Relaxed surfaces of MgIr2PtGe2 (Pnma)

Miller indices refer to the conventional cell with roughly a = 6.5 Å, b = 4.1 Å, c = 14.3 Å. A slab's termination, or an adsorbate's site, needn't be the most stable one. Unless it was free, the lattice is the bulk crystal's, which may come from another functional.

A (001) slab (8 Ge, 8 Ir, 4 Mg and 4 Pt atoms), relaxed in r2SCAN:
24
Lattice="4.0919 0 0 0 6.6858 0 0 0 26.583" pbc="T T F"
Mg 3.069 4.039 7.386
Pt 1.023 6.306 7.504
Ge 3.069 1.076 7.615
Ir 1.023 2.297 8.26
Ge 1.023 4.515 9.214
Ir 3.069 5.891 9.357
Ir 3.069 2.924 10.349
Ge 1.023 1.433 10.521
Ir 1.023 5.883 11.338
Ge 3.069 4.798 12.013
Pt 1.023 3.136 12.364
Mg 3.069 0.968 12.471
Mg 1.023 5.718 14.112
Pt 3.069 3.55 14.219
Ge 1.023 1.888 14.57
Ir 3.069 0.803 15.245
Ge 3.069 5.253 16.062
Ir 1.023 3.762 16.234
Ir 1.023 0.795 17.226
Ge 3.069 2.171 17.369
Ir 3.069 4.389 18.323
Ge 1.023 5.61 18.968
Pt 3.069 0.38 19.079
Mg 1.023 2.647 19.197

A (212) slab (40 Ge, 40 Ir, 20 Mg and 20 Pt atoms), relaxed in r2SCAN:
120
Lattice="10.5677 0 0 -4.2299 14.8412 0 0 0 25.7989" pbc="T T F"
Ge 6.046 4.882 7.419
Ir 5.592 7.266 7.418
Ge 8.001 7.758 7.37
Ge 2.532 0.803 7.459
Pt -0.091 8.01 7.603
Mg 2.917 8.31 7.642
Ge 1.183 5.855 7.702
Ir 3.678 5.241 7.895
Ir 0.289 14.502 7.921
Mg 8.047 0.848 8.029
Pt 1.886 3.121 7.957
Ge -3.279 12.061 8.143
Ge -0.626 3.188 8.174
Ir -1.234 5.621 8.245
Pt 0.264 0.818 8.337
Mg 4.772 2.465 8.309
Ge 2.446 13.343 8.326
Mg 5.534 9.876 8.358
Ir 7.516 3.485 8.645
Pt -2.042 9.909 8.727
Ge 0.74 9.945 8.692
Ir 2.942 10.969 8.75
Ir 5.005 12.993 8.684
Ir 0.308 12.296 9.244
Ir -1.975 13.775 9.316
Ge 4.655 7.097 9.606
Ir 2.227 6.595 9.841
Pt 7.296 7.455 9.763
Ge 3.011 4.203 9.98
Ir 0.539 4.315 10.231
Mg -0.393 7.443 10.184
Ge 6.275 14.223 10.348
Pt 9.326 1.898 10.371
Ge 6.685 2.119 10.438
Ge 8.276 5.21 10.414
Mg 1.731 1.751 10.55
Ir 5.798 5.066 10.451
Ir 6.928 11.439 10.529
Pt 3.334 14.54 10.525
Mg 0.551 14.825 10.482
Ge 4.394 11.295 10.628
Mg 2.542 9.078 10.892
Ir -0.112 10.142 11.046
Pt 5.398 9.047 11.144
Ir 4.406 2.671 11.163
Ge -2.415 9.31 11.204
Ge -1.224 12.358 11.19
Ir 2.047 12.052 11.253
Ge 1.417 6.39 12.106
Pt 4.057 6.683 12.113
Ir 5.187 13.059 12.21
Ge -0.226 3.212 12.285
Ir 7.802 3.346 12.295
Ir -0.878 5.58 12.361
Mg 7.028 6.626 12.526
Ir 2.481 4.196 12.673
Ge 3.437 1.205 12.814
Ge 5.105 4.468 12.759
Mg 9.16 0.805 12.889
Pt 6.201 1.091 12.861
Pt 0.137 13.75 12.937
Mg -2.822 14.036 12.91
Ge 1.232 10.373 13.04
Ge 2.901 13.637 12.985
Ir 3.856 10.645 13.126
Mg -0.69 8.215 13.273
Ir 7.216 9.261 13.438
Ir -1.464 11.496 13.504
Ge 6.563 11.629 13.514
Ir 1.151 1.782 13.588
Pt 2.281 8.158 13.686
Ge 4.921 8.451 13.693
Ir 4.291 2.789 14.546
Ge 7.561 2.483 14.609
Ge 8.752 5.532 14.595
Ir 1.931 12.17 14.636
Pt 0.94 5.794 14.655
Ir 6.45 4.699 14.753
Mg 3.796 5.763 14.906
Ge 1.944 3.546 15.171
Mg 4.607 13.09 15.249
Mg 5.787 0.016 15.317
Pt 3.004 0.301 15.274
Ir -0.59 3.402 15.27
Ir 0.54 9.775 15.348
Ge -1.938 9.631 15.385
Ge -0.347 12.722 15.361
Pt -2.988 12.944 15.428
Ge 0.063 0.619 15.451
Mg 6.731 7.398 15.615
Ir 5.799 10.526 15.567
Ge 3.326 10.639 15.819
Pt -0.958 7.386 16.036
Ir 4.11 8.246 15.958
Ge 1.683 7.744 16.193
Ir 8.312 1.067 16.483
Ir 6.03 2.546 16.555
Ir 3.396 3.872 17.049
Ir 1.333 1.848 17.115
Ge 5.597 4.896 17.107
Pt 8.38 4.933 17.072
Ir -1.178 11.356 17.153
Mg 0.804 4.966 17.441
Ge 3.892 1.499 17.473
Mg 1.566 12.376 17.49
Pt 6.074 14.023 17.462
Ir 7.571 9.22 17.554
Ge 6.964 11.653 17.625
Ge 9.616 2.78 17.655
Pt 4.452 11.721 17.842
Mg -1.709 13.993 17.77
Ir 6.048 0.339 17.878
Ir 2.66 9.601 17.904
Ge 5.155 8.987 18.097
Mg 3.42 6.532 18.157
Pt 6.429 6.831 18.196
Ge 3.806 14.038 18.34
Ge -1.663 7.083 18.429
Ir 0.746 7.575 18.381
Ge 0.292 9.96 18.38

A (102) slab (24 Ge, 24 Ir, 12 Mg and 12 Pt atoms), relaxed in r2SCAN:
72
Lattice="4.0919 0 0 0 19.2939 0 0 0 28.6819" pbc="T T F"
Ge 1.023 1.24 7.567
Mg 3.069 16.546 7.629
Ir 3.069 0.141 8.14
Pt 1.023 3.622 8.064
Mg 1.023 7.386 8.233
Ge 3.069 11.616 8.442
Ir 3.069 9.211 8.63
Ge 3.069 4.876 8.865
Ir 3.069 13.92 8.945
Pt 1.023 17.568 8.866
Ge 1.023 15.109 9.116
Ir 3.069 2.464 9.553
Ge 1.023 9.741 9.844
Ir 1.023 12.203 10.026
Ir 1.023 5.452 10.126
Ir 1.023 0.705 10.272
Ge 3.069 18.724 10.428
Pt 3.069 16.306 10.5
Mg 3.069 7.421 10.614
Ge 1.023 3.05 11.003
Ge 3.069 13.253 11.316
Pt 3.069 10.728 11.369
Ir 1.023 14.883 11.805
Ir 3.069 4.325 11.858
Mg 1.023 17.83 12.101
Pt 1.023 9.009 12.236
Mg 3.069 1.389 12.291
Ge 1.023 6.452 12.29
Mg 1.023 11.973 12.94
Ge 3.069 16.153 12.995
Ir 3.069 7.264 13.375
Pt 1.023 2.886 13.521
Ge 3.069 9.739 13.713
Ir 3.069 13.858 13.677
Ir 3.069 18.308 14.055
Ge 1.023 0.344 14.322
Ge 3.069 4.289 14.36
Ir 1.023 5.619 14.627
Ir 1.023 10.069 15.005
Ge 1.023 14.189 14.969
Pt 3.069 1.748 15.16
Ir 1.023 16.664 15.307
Ge 1.023 7.775 15.687
Mg 3.069 11.955 15.742
Mg 1.023 3.244 16.391
Pt 3.069 14.918 16.446
Ge 3.069 17.475 16.392
Mg 3.069 6.097 16.581
Ir 1.023 0.308 16.824
Ir 3.069 9.044 16.877
Pt 1.023 13.2 17.313
Ge 1.023 10.675 17.366
Ge 3.069 1.584 17.679
Mg 1.023 16.506 18.068
Pt 1.023 7.622 18.181
Ge 1.023 5.203 18.254
Ir 3.069 3.929 18.41
Ir 3.069 18.476 18.556
Ir 3.069 11.725 18.656
Ge 3.069 14.187 18.838
Ir 1.023 2.17 19.128
Ge 3.069 8.819 19.566
Ir 1.023 10.008 19.737
Pt 3.069 6.359 19.816
Ge 1.023 19.052 19.817
Ir 1.023 14.717 20.052
Ge 1.023 12.312 20.24
Mg 3.069 16.542 20.449
Ir 1.023 4.492 20.541
Pt 3.069 1.011 20.618
Ge 3.069 3.394 21.115
Mg 1.023 7.381 21.053

A (103) slab (24 Ge, 24 Ir, 12 Mg and 12 Pt atoms), relaxed in r2SCAN:
72
Lattice="4.0919 0 0 0 24.408 0 0 0 26.2001" pbc="T T F"
Ge 3.069 2.243 7.648
Ge 3.069 18.622 7.653
Mg 1.023 6.439 7.873
Ir 1.023 1.135 8.236
Pt 1.023 11.595 8.338
Ge 3.069 13.042 8.36
Ir 1.023 3.747 8.611
Ir 1.023 18.793 8.719
Ge 3.069 5.077 9.013
Ge 1.023 9.046 8.956
Ir 1.023 14.271 8.97
Mg 3.069 21.126 8.99
Ir 3.069 7.568 9.18
Pt 3.069 23.966 9.251
Pt 3.069 10.378 9.622
Ge 1.023 16.57 9.683
Ir 3.069 2.462 10.197
Pt 1.023 22.318 10.301
Ir 3.069 17.844 10.634
Mg 1.023 0.671 10.697
Ir 1.023 5.815 10.674
Mg 3.069 14.936 10.845
Ge 1.023 19.884 10.844
Mg 1.023 12.397 10.911
Ge 1.023 3.399 11.232
Ir 1.023 9.537 11.443
Ge 3.069 7.048 11.54
Ge 3.069 23.259 11.662
Ir 3.069 20.827 11.896
Ge 3.069 10.768 12.058
Pt 1.023 16.643 12.243
Pt 3.069 4.582 12.346
Mg 3.069 1.517 12.815
Ir 3.069 12.992 12.889
Ir 1.023 23.7 12.909
Ge 1.023 14.28 13.09
Ge 3.069 18.054 13.11
Ir 3.069 8.634 13.291
Ir 1.023 19.342 13.311
Mg 1.023 6.409 13.385
Pt 1.023 3.344 13.854
Pt 3.069 15.691 13.957
Ge 1.023 21.566 14.142
Ir 1.023 11.507 14.304
Ge 1.023 9.075 14.538
Ge 1.023 0.878 14.66
Ir 3.069 22.797 14.757
Ge 3.069 4.527 14.968
Mg 3.069 19.937 15.289
Ge 3.069 12.45 15.356
Mg 1.023 17.398 15.355
Ir 3.069 2.111 15.526
Mg 3.069 7.255 15.503
Ir 1.023 14.49 15.566
Pt 3.069 10.016 15.899
Ir 1.023 5.464 16.003
Ge 3.069 15.764 16.517
Pt 1.023 21.956 16.579
Pt 1.023 8.368 16.949
Ir 1.023 0.358 17.02
Ge 1.023 2.849 17.187
Mg 1.023 11.208 17.21
Ir 3.069 18.063 17.23
Ge 3.069 23.288 17.244
Ir 3.069 13.541 17.481
Ir 3.069 4.179 17.589
Ge 1.023 19.292 17.84
Pt 3.069 20.739 17.862
Ir 3.069 6.791 17.964
Mg 3.069 1.487 18.327
Ge 1.023 13.711 18.547
Ge 1.023 5.683 18.552
